Relaxed surfaces of Zr2InN (P63/mmc)

Miller indices refer to the conventional cell with roughly a = 3.3 Å, c = 14.8 Å. A slab's termination, or an adsorbate's site, needn't be the most stable one. Unless it was free, the lattice is the bulk crystal's, which may come from another functional.

A (10-10) slab (8 In, 8 N and 16 Zr atoms), relaxed in PBEsol:
32
Lattice="3.2603 0 0 0 14.8088 0 0 0 27.235" pbc="T T F"
In 1.63 3.702 7.605
Zr 0 1.246 8.606
Zr 0 6.159 8.606
N 1.63 7.423 9.342
N 1.63 14.79 9.342
Zr 0 8.57 10.338
Zr 0 13.643 10.338
In 0 3.702 10.371
In 1.63 11.107 11.116
Zr 1.63 1.274 11.301
Zr 1.63 6.13 11.301
N 0 -0.001 12.214
N 0 7.405 12.214
In 1.63 3.702 13.243
Zr 1.63 8.639 13.155
Zr 1.63 13.574 13.155
In 0 11.107 13.992
Zr 0 1.235 14.08
Zr 0 6.17 14.08
N 1.63 0.001 15.021
N 1.63 7.404 15.021
Zr 0 8.679 15.934
Zr 0 13.535 15.934
In 0 3.702 16.119
Zr 1.63 1.166 16.897
Zr 1.63 6.238 16.897
In 1.63 11.107 16.864
N 0 0.019 17.893
N 0 7.386 17.893
Zr 1.63 8.65 18.629
Zr 1.63 13.563 18.629
In 0 11.107 19.63

A (10-13) slab (20 In, 20 N and 40 Zr atoms), relaxed in PBEsol:
80
Lattice="3.2603 0 0 0 34.1203 0 0 0 27.2543" pbc="T T F"
N 0 6.288 7.675
In 1.63 10.192 8.503
In 0 27.143 8.505
Zr 0 4.458 8.552
Zr 1.63 21.495 8.601
Zr 1.63 32.78 8.637
Zr 1.63 7.061 8.652
N 1.63 14.307 8.693
Zr 0 15.771 8.692
N 0 31.309 8.652
In 0 1.277 8.806
In 1.63 18.386 8.862
Zr 0 24.056 8.934
Zr 0 12.823 8.989
Zr 1.63 29.827 8.968
N 1.63 5.096 9.874
N 0 22.095 9.958
Zr 1.63 3.021 10.923
In 0 8.735 10.864
Zr 1.63 14.433 11.041
Zr 0 20.094 10.977
In 1.63 25.769 10.952
Zr 0 31.466 10.995
N 0 12.875 11.2
N 1.63 29.907 11.171
Zr 0 5.649 11.318
Zr 1.63 11.342 11.417
In 0 17.057 11.431
Zr 1.63 22.704 11.376
Zr 0 28.368 11.404
In 1.63 34.106 11.354
N 0 3.626 12.354
N 1.63 20.686 12.43
Zr 0 1.627 13.4
In 1.63 7.29 13.369
Zr 0 13.016 13.448
In 0 24.352 13.43
Zr 1.63 30.065 13.407
Zr 1.63 18.688 13.467
N 1.63 11.453 13.627
N 0 28.513 13.627
Zr 1.63 4.218 13.788
Zr 0 9.889 13.807
Zr 1.63 26.961 13.847
In 0 32.674 13.824
In 1.63 15.616 13.885
Zr 0 21.279 13.855
N 1.63 2.22 14.824
N 0 19.279 14.901
In 0 5.849 15.824
Zr 1.63 11.564 15.838
Zr 1.63 0.202 15.878
Zr 0 17.256 15.936
In 1.63 22.92 15.9
Zr 0 28.658 15.85
N 0 10.031 16.054
N 1.63 27.119 16.083
Zr 1.63 8.472 16.214
Zr 0 2.812 16.277
Zr 1.63 19.884 16.332
Zr 0 25.56 16.26
In 1.63 31.257 16.303
In 0 14.171 16.391
N 0 0.81 17.296
N 1.63 17.809 17.38
Zr 0 10.083 18.266
Zr 1.63 27.199 18.287
Zr 0 32.97 18.321
In 1.63 4.52 18.393
In 0 21.628 18.449
Zr 0 7.134 18.563
N 1.63 8.598 18.562
Zr 1.63 15.844 18.602
Zr 1.63 24.245 18.617
N 0 25.716 18.602
Zr 1.63 1.411 18.653
Zr 0 18.448 18.702
In 0 29.883 18.749
In 1.63 12.714 18.752
N 0 16.617 19.579

A (0001) slab (2 In, 2 N and 4 Zr atoms), relaxed in PBEsol with the first 3 atoms held:
8
Lattice="3.2603 0 0 -1.6301 2.8235 0 0 0 27.3462" pbc="T T F"
In 1.63 0.941 12.442
Zr 0 1.882 14.904
N 0 0 16.144
Zr 1.63 0.941 7.539
N 0 0 8.758
Zr 0 1.882 9.973
Zr 1.63 0.941 17.392
In 0 1.882 19.881

A (10-14) slab (10 In, 10 N and 20 Zr atoms), relaxed in PBEsol:
40
Lattice="3.2603 0 0 0 18.624 0 0 0 25.477" pbc="T T F"
In 1.63 9.338 7.502
Zr 1.63 6.102 7.594
N 1.63 13.498 8.159
Zr 0 11.98 8.272
Zr 0 14.962 8.347
N 1.63 4.24 8.395
In 1.63 17.589 8.842
Zr 1.63 2.207 9.054
In 0 7.716 9.706
Zr 0 4.658 9.793
N 0 2.5 10.497
Zr 1.63 10.218 10.517
N 0 11.771 10.477
Zr 1.63 13.336 10.5
Zr 0 0.363 11.214
In 0 15.915 11.21
Zr 1.63 2.876 12.001
In 1.63 5.973 12.043
N 1.63 0.751 12.738
N 1.63 10.063 12.738
Zr 0 11.626 12.721
Zr 0 8.5 12.756
In 1.63 14.153 13.434
Zr 1.63 17.25 13.476
Zr 0 1.139 14.263
In 0 4.211 14.267
Zr 1.63 6.79 14.977
N 0 8.355 15
Zr 1.63 9.908 14.96
N 0 17.626 14.98
Zr 0 15.468 15.684
In 0 12.41 15.771
Zr 1.63 17.919 16.423
In 1.63 2.537 16.635
Zr 0 5.164 17.13
N 1.63 15.886 17.082
Zr 0 8.146 17.205
N 1.63 6.628 17.318
Zr 1.63 14.024 17.883
In 1.63 10.788 17.975

A (10-13) slab (10 In, 10 N and 20 Zr atoms), relaxed in PBEsol with the first 16 atoms held:
40
Lattice="3.2603 0 0 1.6301 17.0601 0 0 0 26.2359" pbc="T T F"
Zr 1.63 3.015 10.969
In 3.26 8.706 10.972
Zr 1.63 14.398 10.975
N 3.26 12.855 11.176
Zr 3.26 5.634 11.383
Zr 1.63 11.311 11.378
In 3.26 17.003 11.381
N 3.26 3.624 12.402
Zr 3.26 1.613 13.42
In 1.63 7.305 13.423
Zr 3.26 12.996 13.426
N 1.63 11.453 13.627
Zr 1.63 4.232 13.834
Zr 3.26 9.909 13.829
In 1.63 15.601 13.831
N 1.63 2.222 14.853
N 3.26 6.28 7.739
In 1.63 10.139 8.515
Zr 3.26 4.45 8.61
N 1.63 14.258 8.64
Zr 3.26 15.727 8.63
Zr 1.63 7.052 8.717
In 3.26 1.275 8.849
Zr 3.26 12.776 8.954
N 1.63 5.087 9.935
Zr 1.63 0.195 15.894
In 3.26 5.859 15.873
Zr 1.63 11.589 15.854
N 3.26 10.049 16.074
Zr 1.63 8.494 16.249
Zr 3.26 2.811 16.306
In 3.26 14.189 16.318
N 3.26 0.803 17.313
Zr 3.26 10.113 18.282
Zr 1.63 15.901 18.337
In 1.63 4.533 18.423
Zr 3.26 7.161 18.599
N 1.63 8.628 18.596
Zr 1.63 1.405 18.67
In 1.63 12.804 18.754

A (1 0 -1 10) slab (16 In, 16 N and 32 Zr atoms), relaxed in PBEsol:
64
Lattice="3.2603 0 0 0 31.8825 0 0 0 25.5013" pbc="T T F"
Zr 1.63 5.447 7.53
N 0 6.909 8.014
In 0 15.506 8.004
Zr 1.63 20.749 8.198
In 0 30.451 8.289
N 1.63 22.841 8.486
Zr 1.63 24.872 8.462
Zr 0 2.887 8.734
Zr 1.63 8.132 8.781
In 1.63 13.016 9.205
N 1.63 4.279 9.386
Zr 0 18.218 9.393
In 1.63 27.856 9.628
N 0 20.441 9.661
Zr 0 22.645 9.915
Zr 0 5.717 10.022
Zr 1.63 0.406 10.058
In 0 10.345 10.246
N 0 1.823 10.713
Zr 1.63 15.685 10.696
N 1.63 17.902 10.927
In 0 25.454 11.052
Zr 1.63 20.124 11.172
Zr 1.63 3.212 11.325
Zr 0 29.824 11.458
In 1.63 7.738 11.735
Zr 0 13.105 11.81
N 1.63 31.242 12.032
N 0 15.354 12.182
Zr 0 17.585 12.483
In 1.63 22.92 12.493
Zr 0 0.75 12.691
Zr 1.63 27.387 12.81
In 0 5.216 13.008
Zr 1.63 10.551 13.018
N 1.63 12.782 13.319
N 0 28.777 13.469
Zr 1.63 15.031 13.691
In 0 20.398 13.766
Zr 1.63 30.195 14.043
Zr 0 24.925 14.176
Zr 0 8.013 14.329
In 1.63 2.683 14.449
N 0 10.235 14.574
Zr 0 12.452 14.805
N 1.63 26.314 14.788
In 1.63 17.791 15.256
Zr 0 27.731 15.443
Zr 1.63 22.419 15.479
Zr 1.63 5.491 15.587
N 1.63 7.696 15.84
In 0 0.281 15.873
Zr 1.63 9.918 16.108
N 0 23.857 16.116
In 0 15.121 16.297
Zr 0 20.004 16.72
Zr 1.63 25.249 16.768
Zr 0 3.264 17.04
N 0 5.295 17.016
In 1.63 29.568 17.212
Zr 0 7.388 17.304
In 1.63 12.631 17.498
N 1.63 21.227 17.487
Zr 0 22.69 17.972

A (20-21) slab (16 In, 16 N and 32 Zr atoms), relaxed in PBEsol with the first 28 atoms held:
64
Lattice="3.2603 0 0 1.6301 29.7519 0 0 0 28.1172" pbc="T T F"
Zr 1.63 20.432 11.716
In 1.63 3.06 11.951
N 3.26 14.206 12.068
In 1.63 25.352 12.185
Zr 1.63 7.98 12.42
Zr 3.26 0.519 12.654
N 3.26 21.577 12.771
Zr 1.63 12.883 12.887
Zr 3.26 5.422 13.121
In 1.63 17.802 13.356
N 3.26 28.948 13.473
In 3.26 10.342 13.59
Zr 1.63 22.722 13.825
Zr 3.26 15.261 14.059
N 1.63 6.567 14.176
Zr 1.63 27.625 14.293
Zr 3.26 20.164 14.527
In 3.26 2.792 14.762
N 1.63 13.938 14.879
In 3.26 25.084 14.996
Zr 3.26 7.712 15.231
Zr 1.63 0.252 15.465
N 1.63 21.309 15.581
Zr 3.26 12.615 15.698
Zr 1.63 5.155 15.932
In 3.26 17.534 16.167
N 1.63 28.68 16.284
In 1.63 10.074 16.401
Zr 3.26 5.964 7.769
In 1.63 18.352 7.824
N 1.63 7.167 8.52
Zr 3.26 15.795 8.591
Zr 3.26 20.721 9.049
In 3.26 3.173 9.068
N 1.63 14.463 9.201
Zr 3.26 8.202 9.623
N 1.63 21.915 9.906
Zr 1.63 0.734 9.984
Zr 3.26 13.227 10.085
Zr 1.63 5.653 10.315
In 3.26 18.085 10.555
N 1.63 29.148 10.602
In 1.63 10.636 10.667
Zr 3.26 22.947 11.022
Zr 1.63 15.558 11.277
N 3.26 6.84 11.375
Zr 3.26 27.93 11.496
Zr 3.26 22.477 16.615
Zr 1.63 14.949 16.857
N 3.26 6.261 17.013
Zr 3.26 27.332 17.08
Zr 1.63 19.949 17.325
In 1.63 2.501 17.587
N 3.26 13.721 17.758
In 1.63 24.81 17.798
Zr 1.63 7.415 17.898
Zr 1.63 29.648 18.265
Zr 1.63 12.383 18.368
N 3.26 20.987 18.433
In 3.26 9.804 19.119
N 3.26 28.42 19.169
Zr 1.63 22.18 19.29
Zr 1.63 27.088 19.771
In 3.26 24.534 20.535

A (10-11) slab (16 In, 16 N and 32 Zr atoms), relaxed in PBEsol:
64
Lattice="3.2603 0 0 0 30.1511 0 0 0 26.094" pbc="T T F"
N 0 7.417 7.744
In 1.63 3.288 7.79
In 0 18.51 7.857
Zr 0 0.731 8.332
Zr 1.63 15.956 8.386
Zr 1.63 8.302 8.585
Zr 0 23.33 8.782
N 1.63 29.511 8.836
Zr 0 5.739 8.933
N 0 14.58 8.858
Zr 1.63 20.819 9.205
Zr 1.63 13.263 9.612
Zr 0 28.223 9.621
In 0 10.653 9.887
In 1.63 25.617 10.009
N 1.63 6.724 10.132
N 0 21.827 10.363
In 0 2.928 10.483
In 1.63 18.065 10.606
Zr 1.63 0.338 10.964
Zr 0 15.475 11.029
Zr 0 7.755 11.358
Zr 1.63 22.848 11.504
N 1.63 14.036 11.676
N 0 29.062 11.659
Zr 1.63 5.167 11.786
Zr 0 20.276 11.967
Zr 0 12.629 12.349
Zr 1.63 27.69 12.395
In 1.63 10.018 12.66
In 0 25.099 12.812
N 0 6.184 12.949
N 1.63 21.323 13.145
In 1.63 2.408 13.282
In 0 17.489 13.434
Zr 1.63 14.879 13.745
Zr 0 29.968 13.699
Zr 1.63 7.231 14.127
Zr 0 22.34 14.308
N 0 13.471 14.418
N 1.63 28.596 14.435
Zr 0 4.66 14.59
Zr 1.63 19.752 14.736
Zr 1.63 12.032 15.065
Zr 0 27.169 15.13
In 0 9.443 15.488
In 1.63 24.579 15.611
N 1.63 5.681 15.731
N 0 20.783 15.962
In 0 1.89 16.085
In 1.63 16.854 16.207
Zr 0 14.244 16.482
Zr 1.63 29.436 16.473
Zr 0 6.689 16.889
N 1.63 12.928 17.236
Zr 1.63 21.768 17.161
Zr 1.63 4.178 17.312
N 0 28.147 17.258
Zr 0 19.205 17.509
Zr 0 11.551 17.708
Zr 1.63 26.776 17.762
In 1.63 8.997 18.237
N 1.63 20.09 18.35
In 0 24.219 18.304

A (10-18) slab (14 In, 14 N and 28 Zr atoms), relaxed in PBEsol:
56
Lattice="3.2603 0 0 0 27.0093 0 0 0 25.3296" pbc="T T F"
In 0 4.622 7.395
Zr 0 9.038 7.605
N 1.63 10.546 7.915
Zr 1.63 26.04 8.065
Zr 1.63 21.911 8.195
N 1.63 24.02 8.285
In 0 16.652 8.521
Zr 0 11.828 8.577
In 1.63 2.122 8.947
Zr 1.63 6.596 9.018
N 0 8.069 9.557
Zr 0 19.489 9.639
N 0 21.736 9.675
Zr 0 23.958 9.724
In 1.63 14.156 9.857
Zr 1.63 9.55 10.048
Zr 0 4.245 10.602
In 0 26.864 10.586
N 1.63 5.72 11.068
Zr 1.63 17.06 11.126
N 1.63 19.317 11.182
Zr 1.63 21.558 11.208
Zr 0 7.172 11.579
In 0 11.729 11.566
Zr 1.63 1.936 12.154
In 1.63 24.478 12.263
Zr 0 14.653 12.582
N 0 3.397 12.665
N 0 16.902 12.665
Zr 0 19.15 12.747
In 1.63 9.325 13.066
Zr 1.63 4.858 13.175
In 0 22.074 13.763
Zr 0 26.631 13.751
Zr 1.63 12.245 14.122
N 1.63 14.487 14.148
Zr 1.63 16.744 14.203
N 1.63 1.074 14.261
Zr 0 2.549 14.727
In 0 6.939 14.744
Zr 1.63 24.253 15.281
In 1.63 19.648 15.473
Zr 0 9.845 15.605
N 0 12.067 15.654
Zr 0 14.314 15.69
N 0 25.734 15.773
Zr 1.63 0.198 16.312
In 1.63 4.672 16.382
In 0 17.151 16.808
Zr 0 21.976 16.752
N 1.63 9.783 17.044
Zr 1.63 11.892 17.135
Zr 1.63 7.764 17.264
N 1.63 23.257 17.415
Zr 0 24.766 17.725
In 0 2.172 17.935

A (10-11) slab (8 In, 8 N and 16 Zr atoms), relaxed in PBEsol with the first 12 atoms held:
32
Lattice="3.2603 0 0 1.6301 15.0756 0 0 0 25.8629" pbc="T T F"
Zr 1.63 0.336 10.968
Zr 3.26 7.786 11.43
N 1.63 14.018 11.66
Zr 1.63 5.174 11.89
Zr 3.26 12.624 12.353
In 1.63 10.029 12.816
N 3.26 6.216 13.047
In 1.63 2.403 13.278
Zr 1.63 14.883 13.741
Zr 1.63 7.257 14.204
N 3.26 13.489 14.434
Zr 3.26 4.646 14.664
In 1.63 3.337 7.839
N 3.26 7.414 7.819
Zr 3.26 0.783 8.337
Zr 1.63 8.303 8.652
N 3.26 14.482 8.823
Zr 3.26 5.751 9.027
Zr 1.63 13.187 9.601
In 3.26 10.616 9.973
N 1.63 6.741 10.221
In 3.26 2.946 10.53
Zr 1.63 12.076 15.107
In 3.26 9.474 15.579
N 1.63 5.684 15.799
In 3.26 1.858 16.131
Zr 3.26 14.301 16.498
Zr 3.26 6.692 16.958
N 1.63 12.996 17.266
Zr 1.63 4.164 17.368
Zr 3.26 11.62 17.751
In 1.63 9.041 18.291

A (30-32) slab (22 In, 22 N and 44 Zr atoms), relaxed in PBEsol with the first 42 atoms held:
88
Lattice="3.2603 0 0 0 44.7839 0 0 0 27.7605" pbc="T T F"
Zr 1.63 15.327 11.547
Zr 0 22.791 11.547
In 1.63 2.842 11.858
In 0 40.162 11.858
Zr 1.63 20.213 12.168
Zr 0 27.677 12.168
N 0 13.979 12.325
N 1.63 36.371 12.325
Zr 0 0.28 12.481
Zr 1.63 7.744 12.481
In 1.63 25.115 12.791
In 0 32.579 12.791
Zr 0 5.166 13.102
Zr 1.63 12.63 13.102
N 0 21.324 13.258
N 1.63 43.716 13.258
Zr 1.63 30.018 13.414
Zr 0 37.482 13.414
In 0 10.069 13.725
In 1.63 17.533 13.725
Zr 1.63 34.903 14.035
Zr 0 42.367 14.035
N 1.63 6.277 14.192
N 0 28.669 14.192
Zr 0 14.971 14.348
Zr 1.63 22.435 14.348
In 0 2.486 14.659
In 1.63 39.806 14.659
Zr 0 19.857 14.969
Zr 1.63 27.321 14.969
N 1.63 13.623 15.125
N 0 36.015 15.125
Zr 0 7.388 15.282
Zr 1.63 44.708 15.282
In 0 24.759 15.592
In 1.63 32.223 15.592
Zr 1.63 4.81 15.903
Zr 0 12.274 15.903
N 1.63 20.968 16.059
N 0 43.36 16.059
Zr 0 29.662 16.215
Zr 1.63 37.126 16.215
Zr 0 5.874 7.769
In 1.63 18.257 8.225
N 1.63 7.053 8.557
Zr 1.63 35.62 8.703
Zr 0 15.663 8.879
In 0 3.045 8.979
N 1.63 14.309 9.447
Zr 0 20.595 9.531
N 0 36.801 9.492
Zr 0 8.052 9.691
Zr 1.63 0.579 9.819
In 1.63 32.771 9.894
Zr 1.63 5.484 10.304
Zr 0 13.05 10.302
N 1.63 21.779 10.414
N 0 44.007 10.394
Zr 1.63 37.793 10.633
In 1.63 10.449 10.811
Zr 0 30.302 10.768
In 0 17.891 10.937
Zr 0 35.216 11.232
Zr 1.63 42.763 11.249
N 1.63 28.934 11.326
N 0 6.638 11.4
In 1.63 9.702 16.521
In 0 17.165 16.55
Zr 0 34.589 16.83
Zr 1.63 41.982 16.812
N 0 5.878 17.016
Zr 0 22.08 16.995
Zr 1.63 14.541 17.147
N 1.63 28.399 17.069
In 0 39.431 17.45
In 1.63 2.104 17.474
Zr 0 27.031 17.613
Zr 1.63 7.003 17.94
N 0 13.289 18.016
N 1.63 35.587 17.977
Zr 0 44.262 18.07
In 1.63 24.422 18.319
Zr 1.63 11.932 18.571
Zr 0 36.75 18.877
N 1.63 43.006 18.933
In 0 9.339 19.242
Zr 0 41.654 19.492
In 1.63 39.075 20.177

A (1 0 -1 10) slab (16 In, 16 N and 32 Zr atoms), relaxed in PBEsol with the first 34 atoms held:
64
Lattice="3.2603 0 0 0 31.8825 0 0 0 28.9887" pbc="T T F"
Zr 1.63 0.468 11.867
Zr 0 5.787 11.876
In 0 10.265 12.309
Zr 1.63 15.576 12.304
N 0 1.878 12.527
N 1.63 17.819 12.527
In 0 25.373 12.746
Zr 1.63 20.062 12.751
Zr 1.63 3.287 13.188
Zr 0 29.85 13.178
In 1.63 7.765 13.62
Zr 0 13.076 13.615
N 0 15.318 13.839
N 1.63 31.26 13.839
Zr 0 17.561 14.062
In 1.63 22.872 14.057
Zr 0 0.786 14.499
Zr 1.63 27.35 14.489
In 0 5.264 14.932
Zr 1.63 10.575 14.927
N 1.63 12.818 15.15
N 0 28.759 15.15
Zr 1.63 15.061 15.374
In 0 20.372 15.369
Zr 0 24.85 15.801
Zr 1.63 30.169 15.811
In 1.63 2.764 16.243
Zr 0 8.075 16.238
N 0 10.318 16.462
N 1.63 26.259 16.462
Zr 0 12.56 16.685
In 1.63 17.872 16.68
Zr 1.63 22.349 17.112
Zr 0 27.668 17.122
In 0 3.554 7.54
In 1.63 1.117 8.796
Zr 1.63 5.506 9.289
Zr 1.63 20.52 9.781
N 0 6.939 9.851
N 1.63 22.526 10.021
In 0 30.394 10.104
Zr 0 2.972 10.611
Zr 1.63 8.179 10.639
Zr 0 18.075 11.025
N 1.63 4.386 11.208
N 0 20.38 11.261
Zr 0 22.652 11.269
In 1.63 27.858 11.444
Zr 1.63 5.559 17.508
In 0 0.293 17.675
N 1.63 7.805 17.738
N 0 23.745 17.786
Zr 1.63 10.03 17.974
Zr 0 19.959 18.347
Zr 1.63 25.161 18.377
Zr 0 3.119 18.888
In 1.63 29.623 18.865
N 0 5.317 18.995
N 1.63 21.198 19.139
Zr 0 7.532 19.261
Zr 0 22.628 19.703
In 0 27.035 20.179
Zr 1.63 5.129 20.46
In 1.63 24.595 21.438
